Relaxed structures: Pnma Nb2C(100) on Fm-3m Cu(111)

5 cells of Nb2C(100) on 14 of Cu(111), with [001] along [10-1]; the film is strained by +4.8% and −3.8% in the plane and −0.4% along its normal. The learned potential PET-MAD placed the film on the substrate, for up to three pairs of terminations. DFT then relaxed up to 6 Å on each side of the interface, with the rest of the substrate held and the rest of the film rigid, and the same atoms of each slab alone.

The interface (30 C, 84 Cu and 60 Nb atoms), relaxed in r2SCAN+rVV10:
174
Lattice="-5.0479 0 0 1.262 -15.3005 0 0 0 40.32" pbc="T T F"
Cu -2.523 -14.577 6.556
Cu 0.001 -14.577 6.556
Cu -3.785 -12.391 6.556
Cu -1.261 -12.391 6.556
Cu -2.523 -10.205 6.556
Cu 0.001 -10.205 6.556
Cu -3.785 -8.019 6.556
Cu -1.261 -8.019 6.556
Cu -2.523 -5.834 6.556
Cu 0.001 -5.834 6.556
Cu -3.785 -3.648 6.556
Cu -1.261 -3.648 6.556
Cu -2.523 -1.462 6.556
Cu 0.001 -1.462 6.556
Cu -3.786 -13.849 8.584
Cu -1.262 -13.849 8.584
Cu -2.524 -11.663 8.584
Cu 0 -11.663 8.584
Cu -3.786 -9.477 8.584
Cu -1.262 -9.477 8.584
Cu -2.524 -7.291 8.584
Cu 0 -7.291 8.584
Cu -3.786 -5.105 8.584
Cu -1.262 -5.105 8.584
Cu -2.524 -2.92 8.584
Cu 0 -2.92 8.584
Cu -3.786 -0.734 8.584
Cu -1.262 -0.734 8.584
Cu -3.781 -15.298 10.616
Cu -1.257 -15.298 10.616
Cu -2.519 -13.113 10.616
Cu 0.005 -13.113 10.616
Cu -3.781 -10.927 10.616
Cu -1.257 -10.927 10.616
Cu -2.519 -8.741 10.616
Cu 0.005 -8.741 10.616
Cu -3.781 -6.555 10.616
Cu -1.257 -6.555 10.616
Cu -2.519 -4.369 10.616
Cu 0.005 -4.369 10.616
Cu -3.781 -2.184 10.616
Cu -1.257 -2.184 10.616
Cu 0.015 -14.581 12.646
Cu -3.773 -12.394 12.63
Cu -1.258 -12.377 12.643
Cu -0.001 -5.853 12.636
Cu -1.247 -3.63 12.649
Cu -2.508 -14.589 12.66
Cu -2.527 -10.187 12.684
Cu 0.002 -10.187 12.688
Cu -3.787 -8.028 12.705
Cu -1.267 -8.011 12.696
Cu -2.53 -5.846 12.651
Cu -3.769 -3.647 12.658
Cu 0.029 -1.462 12.686
Cu -2.51 -1.449 12.674
Cu -1.256 -5.105 14.62
Cu -3.758 -13.891 14.673
Cu -1.225 -13.851 14.659
Cu -2.548 -11.67 14.674
Cu 0.053 -11.689 14.656
Cu -3.839 -5.156 14.655
Cu -2.504 -2.878 14.693
Cu 0.046 -2.936 14.738
Cu -1.201 -0.74 14.715
Cu -3.803 -9.495 14.84
Cu -1.263 -9.451 14.755
Cu -2.56 -7.29 14.776
Cu 0.012 -7.317 14.781
Cu -3.763 -0.725 14.814
Cu -2.613 -4.418 16.511
Cu -2.496 -13.172 16.647
Cu -1.208 -11.047 16.571
Cu -1.09 -15.264 16.704
Cu 0.14 -13.151 16.707
Cu -1.266 -6.459 16.664
Cu -2.525 -8.75 16.843
Cu -0.023 -4.371 16.817
Cu -1.199 -2.212 16.77
Cu -3.765 -2.185 16.879
Cu -3.797 -10.952 16.991
Cu -0.007 -8.693 17.021
Cu -4.047 -6.384 17.813
Cu -3.683 -15.234 17.863
Nb -1.209 -13.533 18.914
Nb -1.405 -10.451 18.946
Nb -1.95 -4.304 18.891
Nb -1.601 -7.406 18.977
Nb -2.226 -1.266 18.956
C -2.396 -15.142 19.59
C -2.558 -12.083 19.639
C -2.777 -9.04 19.625
C -3.063 -5.978 19.575
C -3.348 -2.927 19.628
Nb -3.751 -13.697 20.396
Nb -3.959 -10.655 20.407
Nb -4.189 -7.625 20.425
Nb -4.491 -4.571 20.377
Nb -4.759 -1.498 20.395
Nb -1.088 -15.269 21.562
Nb -1.315 -12.211 21.567
Nb -1.551 -9.154 21.575
Nb -1.815 -6.091 21.552
Nb -2.081 -3.036 21.556
C 0.127 -13.667 22.345
C -0.62 -4.485 22.338
C -0.892 -1.423 22.342
C -0.109 -10.608 22.353
C -0.363 -7.544 22.354
Nb -3.529 -15.108 23.194
Nb -3.769 -12.047 23.2
Nb -4.015 -8.993 23.21
Nb -4.273 -5.922 23.196
Nb -4.531 -2.865 23.192
Nb -1.031 -13.711 24.246
Nb -1.283 -10.651 24.246
Nb -1.536 -7.591 24.246
Nb -1.788 -4.531 24.246
Nb -2.04 -1.471 24.246
C 0.37 -15.17 25.093
C 0.118 -12.11 25.093
C -0.134 -9.05 25.093
C -0.387 -5.99 25.093
C -0.639 -2.929 25.093
Nb -3.513 -13.571 25.945
Nb -3.766 -10.511 25.945
Nb -4.018 -7.451 25.945
Nb -4.27 -4.391 25.945
Nb -4.523 -1.331 25.945
Nb -0.861 -15.102 26.978
Nb -1.114 -12.042 26.978
Nb -1.366 -8.982 26.978
Nb -1.619 -5.922 26.978
Nb -1.871 -2.861 26.978
C -2.277 -13.638 27.829
C -2.53 -10.578 27.829
C -2.782 -7.518 27.829
C -3.034 -4.458 27.829
C -3.287 -1.398 27.829
Nb -3.425 -15.237 28.677
Nb -3.678 -12.177 28.677
Nb -3.93 -9.117 28.677
Nb -4.182 -6.057 28.677
Nb -4.435 -2.997 28.677
Nb -1.096 -13.545 29.71
Nb -1.348 -10.485 29.71
Nb -1.601 -7.425 29.71
Nb -1.853 -4.365 29.71
Nb -2.105 -1.305 29.71
C -2.235 -15.162 30.535
C -2.488 -12.101 30.535
C -2.74 -9.041 30.535
C -2.993 -5.981 30.535
C -3.245 -2.921 30.535
Nb -3.667 -13.718 31.344
Nb -3.919 -10.657 31.344
Nb -4.172 -7.597 31.344
Nb -4.424 -4.537 31.344
Nb -4.677 -1.477 31.344
Nb -1.081 -15.2 32.456
Nb -1.333 -12.14 32.456
Nb -1.585 -9.08 32.456
Nb -1.838 -6.02 32.456
Nb -2.09 -2.96 32.456
C 0.071 -13.588 33.298
C -0.181 -10.528 33.298
C -0.434 -7.468 33.298
C -0.686 -4.408 33.298
C -0.939 -1.348 33.298
Nb -3.568 -15.036 33.862
Nb -3.821 -11.976 33.862
Nb -4.073 -8.916 33.862
Nb -4.326 -5.856 33.862
Nb -4.578 -2.796 33.862

The strained slab of Pnma Nb2C(100) alone (30 C and 60 Nb atoms), relaxed in r2SCAN+rVV10:
90
Lattice="-5.0479 0 0 1.262 -15.3005 0 0 0 28" pbc="T T F"
Nb -1.175 -13.495 6.539
Nb -1.426 -10.435 6.539
Nb -1.679 -7.374 6.539
Nb -1.932 -4.315 6.538
Nb -2.183 -1.254 6.539
C -2.346 -15.14 7.098
C -2.598 -12.08 7.099
C -2.85 -9.02 7.099
C -3.103 -5.959 7.098
C -3.355 -2.899 7.099
Nb -3.721 -13.717 7.967
Nb -3.974 -10.657 7.967
Nb -4.226 -7.597 7.967
Nb -4.479 -4.537 7.967
Nb -4.731 -1.477 7.967
Nb -1.306 -12.245 9.084
Nb -1.558 -9.185 9.084
Nb -1.811 -6.125 9.084
Nb -2.063 -3.065 9.084
Nb -2.316 -0.005 9.084
C 0.132 -13.691 9.898
C -0.12 -10.631 9.898
C -0.372 -7.571 9.898
C -0.625 -4.511 9.898
C -0.877 -1.451 9.898
Nb -3.52 -15.133 10.746
Nb -3.772 -12.073 10.746
Nb -4.025 -9.013 10.746
Nb -4.277 -5.952 10.746
Nb -4.53 -2.892 10.746
Nb -1.032 -13.737 11.786
Nb -1.285 -10.677 11.786
Nb -1.537 -7.617 11.786
Nb -1.79 -4.556 11.786
Nb -2.042 -1.496 11.786
C 0.369 -15.195 12.633
C 0.116 -12.135 12.633
C -0.136 -9.075 12.633
C -0.388 -6.015 12.633
C -0.641 -2.955 12.633
Nb -3.515 -13.597 13.485
Nb -3.767 -10.536 13.485
Nb -4.02 -7.476 13.485
Nb -4.272 -4.416 13.485
Nb -4.524 -1.356 13.485
Nb -0.863 -15.127 14.517
Nb -1.115 -12.067 14.517
Nb -1.368 -9.007 14.517
Nb -1.62 -5.947 14.517
Nb -1.873 -2.887 14.517
C -2.279 -13.664 15.369
C -2.531 -10.603 15.369
C -2.784 -7.543 15.369
C -3.036 -4.483 15.369
C -3.288 -1.423 15.369
Nb -3.427 -15.262 16.217
Nb -3.679 -12.202 16.217
Nb -3.932 -9.142 16.217
Nb -4.184 -6.082 16.217
Nb -4.436 -3.022 16.217
Nb -1.097 -13.57 17.249
Nb -1.35 -10.51 17.249
Nb -1.602 -7.45 17.249
Nb -1.855 -4.39 17.249
Nb -2.107 -1.33 17.249
C -2.237 -15.187 18.074
C -2.489 -12.127 18.074
C -2.742 -9.067 18.074
C -2.994 -6.007 18.074
C -3.247 -2.946 18.074
Nb -3.669 -13.743 18.884
Nb -3.921 -10.683 18.884
Nb -4.173 -7.623 18.884
Nb -4.426 -4.563 18.884
Nb -4.678 -1.502 18.884
Nb -1.082 -15.225 19.995
Nb -1.334 -12.165 19.995
Nb -1.587 -9.105 19.995
Nb -1.839 -6.045 19.995
Nb -2.092 -2.985 19.995
C 0.069 -13.613 20.838
C -0.183 -10.553 20.838
C -0.435 -7.493 20.838
C -0.688 -4.433 20.838
C -0.94 -1.373 20.838
Nb -3.57 -15.061 21.402
Nb -3.822 -12.001 21.402
Nb -4.075 -8.941 21.402
Nb -4.327 -5.881 21.402
Nb -4.58 -2.821 21.402

The interface (30 C, 84 Cu and 60 Nb atoms), relaxed in r2SCAN+rVV10:
174
Lattice="-5.0479 0 0 1.262 -15.3005 0 0 0 40.32" pbc="T T F"
Cu -2.523 -14.577 6.552
Cu 0.001 -14.577 6.552
Cu -3.785 -12.391 6.552
Cu -1.261 -12.391 6.552
Cu -2.523 -10.205 6.552
Cu 0.001 -10.205 6.552
Cu -3.785 -8.019 6.552
Cu -1.261 -8.019 6.552
Cu -2.523 -5.834 6.552
Cu 0.001 -5.834 6.552
Cu -3.785 -3.648 6.552
Cu -1.261 -3.648 6.552
Cu -2.523 -1.462 6.552
Cu 0.001 -1.462 6.552
Cu -3.786 -13.849 8.58
Cu -1.262 -13.849 8.58
Cu -2.524 -11.663 8.58
Cu 0 -11.663 8.58
Cu -3.786 -9.477 8.58
Cu -1.262 -9.477 8.58
Cu -2.524 -7.291 8.58
Cu 0 -7.291 8.58
Cu -3.786 -5.105 8.58
Cu -1.262 -5.105 8.58
Cu -2.524 -2.92 8.58
Cu 0 -2.92 8.58
Cu -3.786 -0.734 8.58
Cu -1.262 -0.734 8.58
Cu -3.781 -15.298 10.612
Cu -1.257 -15.298 10.612
Cu -2.519 -13.113 10.612
Cu 0.005 -13.113 10.612
Cu -3.781 -10.927 10.612
Cu -1.257 -10.927 10.612
Cu -2.519 -8.741 10.612
Cu 0.005 -8.741 10.612
Cu -3.781 -6.555 10.612
Cu -1.257 -6.555 10.612
Cu -2.519 -4.369 10.612
Cu 0.005 -4.369 10.612
Cu -3.781 -2.184 10.612
Cu -1.257 -2.184 10.612
Cu -0.008 -14.581 12.65
Cu -1.262 -12.366 12.639
Cu -3.768 -8.027 12.636
Cu -1.249 -8.01 12.649
Cu -2.527 -5.818 12.648
Cu 0.01 -5.824 12.644
Cu -2.536 -14.583 12.651
Cu -3.796 -12.387 12.659
Cu -2.517 -10.19 12.671
Cu 0.01 -10.194 12.67
Cu -3.792 -3.633 12.706
Cu -1.26 -3.613 12.672
Cu -2.53 -1.455 12.679
Cu -0.005 -1.47 12.672
Cu -1.291 -13.79 14.626
Cu -1.24 -5.071 14.631
Cu -3.806 -13.867 14.698
Cu -2.564 -11.649 14.684
Cu -0.005 -11.629 14.729
Cu -1.253 -9.456 14.722
Cu -2.521 -7.28 14.664
Cu 0.072 -7.317 14.652
Cu -3.805 -5.109 14.742
Cu -3.828 -0.77 14.725
Cu -1.246 -0.736 14.715
Cu -3.774 -9.499 14.757
Cu -2.528 -2.903 14.769
Cu 0.009 -2.947 14.855
Cu -1.14 -6.529 16.514
Cu -1.305 -15.181 16.551
Cu -2.633 -13.058 16.734
Cu -0.026 -13.077 16.68
Cu -1.395 -10.926 16.702
Cu -2.435 -4.45 16.675
Cu -2.565 -8.676 16.759
Cu 0.022 -8.747 16.803
Cu -3.74 -6.547 16.843
Cu -1.242 -2.113 16.815
Cu -3.759 -15.267 16.921
Cu -3.75 -2.195 17.01
Cu 0.352 -4.491 17.841
Cu -3.843 -10.911 17.888
Nb -1.278 -12.548 18.924
Nb -1.503 -9.532 18.947
Nb -1.799 -6.472 18.896
Nb -2.13 -3.4 18.975
Nb -2.34 -0.343 18.95
C 0.068 -13.991 19.64
C -0.082 -10.933 19.599
C -0.401 -7.85 19.631
C -0.671 -4.796 19.59
C -0.966 -1.732 19.622
Nb -3.782 -12.36 20.424
Nb -4.031 -9.235 20.403
Nb -4.307 -6.19 20.397
Nb -4.598 -3.098 20.415
Nb -4.843 -0.083 20.424
Nb -1.067 -14.016 21.576
Nb -1.278 -10.95 21.568
Nb -1.544 -7.899 21.564
Nb -1.814 -4.837 21.564
Nb -2.086 -1.78 21.579
C 0.166 -12.396 22.345
C -0.079 -9.333 22.343
C -0.341 -6.27 22.336
C -0.616 -3.217 22.349
C -0.867 -0.157 22.345
Nb -3.486 -13.843 23.204
Nb -3.716 -10.78 23.189
Nb -3.98 -7.711 23.192
Nb -4.233 -4.653 23.189
Nb -4.5 -1.599 23.205
Nb -1.077 -12.307 24.246
Nb -1.329 -9.247 24.246
Nb -1.582 -6.187 24.246
Nb -1.834 -3.127 24.246
Nb -2.087 -0.067 24.246
C -2.237 -13.902 25.1
C -2.49 -10.842 25.1
C -2.742 -7.782 25.1
C -2.995 -4.722 25.1
C -3.247 -1.662 25.1
Nb -3.64 -12.444 25.949
Nb -3.892 -9.384 25.949
Nb -4.144 -6.324 25.949
Nb -4.397 -3.263 25.949
Nb -4.649 -0.203 25.949
Nb -1.058 -13.81 26.969
Nb -1.31 -10.75 26.969
Nb -1.562 -7.69 26.969
Nb -1.815 -4.63 26.969
Nb -2.067 -1.57 26.969
C -2.459 -12.352 27.816
C -2.711 -9.292 27.816
C -2.964 -6.232 27.816
C -3.216 -3.171 27.816
C -3.468 -0.111 27.816
Nb -3.623 -13.95 28.669
Nb -3.876 -10.89 28.669
Nb -4.128 -7.83 28.669
Nb -4.38 -4.77 28.669
Nb -4.633 -1.71 28.669
Nb -1.229 -12.422 29.706
Nb -1.481 -9.362 29.706
Nb -1.733 -6.302 29.706
Nb -1.986 -3.242 29.706
Nb -2.238 -0.182 29.706
C 0.18 -13.875 30.547
C -0.072 -10.814 30.547
C -0.325 -7.754 30.547
C -0.577 -4.694 30.547
C -0.829 -1.634 30.547
Nb -3.647 -12.269 31.328
Nb -3.899 -9.209 31.328
Nb -4.152 -6.149 31.328
Nb -4.404 -3.089 31.328
Nb -4.656 -0.029 31.328
Nb -0.911 -13.947 32.436
Nb -1.164 -10.886 32.436
Nb -1.416 -7.826 32.436
Nb -1.669 -4.766 32.436
Nb -1.921 -1.706 32.436
C 0.194 -12.284 33.304
C -0.059 -9.224 33.304
C -0.311 -6.164 33.304
C -0.563 -3.104 33.304
C -0.816 -0.043 33.304
Nb -3.427 -13.689 33.847
Nb -3.679 -10.629 33.847
Nb -3.932 -7.569 33.847
Nb -4.184 -4.509 33.847
Nb -4.436 -1.449 33.847

The strained slab of Pnma Nb2C(100) alone (30 C and 60 Nb atoms), relaxed in r2SCAN+rVV10:
90
Lattice="-5.0479 0 0 1.262 -15.3005 0 0 0 28" pbc="T T F"
Nb -1.337 -12.58 6.557
Nb -1.59 -9.52 6.557
Nb -1.842 -6.46 6.557
Nb -2.095 -3.4 6.557
Nb -2.347 -0.34 6.557
C 0.089 -13.985 7.099
C -0.164 -10.925 7.099
C -0.416 -7.865 7.099
C -0.668 -4.805 7.099
C -0.921 -1.745 7.099
Nb -3.842 -12.311 7.988
Nb -4.094 -9.251 7.988
Nb -4.347 -6.191 7.988
Nb -4.599 -3.131 7.988
Nb -4.852 -0.07 7.988
Nb -1.09 -13.997 9.093
Nb -1.343 -10.937 9.093
Nb -1.595 -7.877 9.093
Nb -1.848 -4.817 9.093
Nb -2.1 -1.757 9.093
C 0.122 -12.389 9.896
C -0.13 -9.329 9.896
C -0.382 -6.269 9.896
C -0.635 -3.209 9.896
C -0.887 -0.149 9.896
Nb -3.513 -13.843 10.751
Nb -3.765 -10.783 10.751
Nb -4.018 -7.723 10.751
Nb -4.27 -4.663 10.751
Nb -4.522 -1.603 10.751
Nb -1.112 -12.306 11.787
Nb -1.364 -9.246 11.787
Nb -1.617 -6.186 11.787
Nb -1.869 -3.126 11.787
Nb -2.122 -0.066 11.787
C -2.272 -13.902 12.642
C -2.525 -10.841 12.642
C -2.777 -7.781 12.642
C -3.03 -4.721 12.642
C -3.282 -1.661 12.642
Nb -3.675 -12.443 13.491
Nb -3.927 -9.383 13.491
Nb -4.179 -6.323 13.491
Nb -4.432 -3.262 13.491
Nb -4.684 -0.202 13.491
Nb -1.093 -13.809 14.511
Nb -1.345 -10.749 14.511
Nb -1.597 -7.689 14.511
Nb -1.85 -4.629 14.511
Nb -2.102 -1.569 14.511
C -2.494 -12.351 15.358
C -2.746 -9.291 15.358
C -2.999 -6.231 15.358
C -3.251 -3.171 15.358
C -3.503 -0.11 15.358
Nb -3.658 -13.95 16.21
Nb -3.911 -10.889 16.21
Nb -4.163 -7.829 16.21
Nb -4.415 -4.769 16.21
Nb -4.668 -1.709 16.21
Nb -1.264 -12.421 17.247
Nb -1.516 -9.361 17.247
Nb -1.768 -6.301 17.247
Nb -2.021 -3.241 17.247
Nb -2.273 -0.181 17.247
C 0.145 -13.874 18.089
C -0.107 -10.814 18.089
C -0.36 -7.753 18.089
C -0.612 -4.693 18.089
C -0.864 -1.633 18.089
Nb -3.682 -12.268 18.87
Nb -3.934 -9.208 18.87
Nb -4.187 -6.148 18.87
Nb -4.439 -3.088 18.87
Nb -4.691 -0.028 18.87
Nb -0.947 -13.946 19.978
Nb -1.199 -10.886 19.978
Nb -1.451 -7.825 19.978
Nb -1.704 -4.765 19.978
Nb -1.956 -1.705 19.978
C 0.159 -12.283 20.846
C -0.094 -9.223 20.846
C -0.346 -6.163 20.846
C -0.598 -3.103 20.846
C -0.851 -0.043 20.846
Nb -3.462 -13.688 21.389
Nb -3.714 -10.628 21.389
Nb -3.966 -7.568 21.389
Nb -4.219 -4.508 21.389
Nb -4.471 -1.448 21.389
